Relaxed structures from a DFT study of a free-standing (100) film of 3 cation layers cut from polar orthorhombic (Pca21) ZrO2; polar axis c, bare

They can include metastable forms, forms that only their symmetry keeps from distorting, and reference structures, such as a clean host or a free molecule. Many lattices were held, and may come from another functional. Learned potentials proposed many of the starting structures, and made any amorphous part.

A film (12 O and 6 Zr atoms), relaxed in r2SCAN+rVV10:
18
Lattice="5.0622 0 0 0 5.0847 0 0 0 21.2" pbc="T T F"
O 0.004 0.106 7.006
O 2.535 2.648 7.006
Zr 3.801 1.378 7.94
Zr 1.27 3.92 7.94
O 2.537 0.105 8.863
O 0.006 2.648 8.863
O 2.54 2.645 9.65
O 0.008 0.104 9.65
Zr 1.279 1.37 10.6
Zr 3.81 3.912 10.6
O 2.544 0.1 11.549
O 0.014 2.643 11.549
O 0.016 0.102 12.338
O 2.547 2.644 12.338
Zr 3.815 1.375 13.259
Zr 1.283 3.917 13.259
O 2.549 0.103 14.194
O 0.018 2.645 14.194
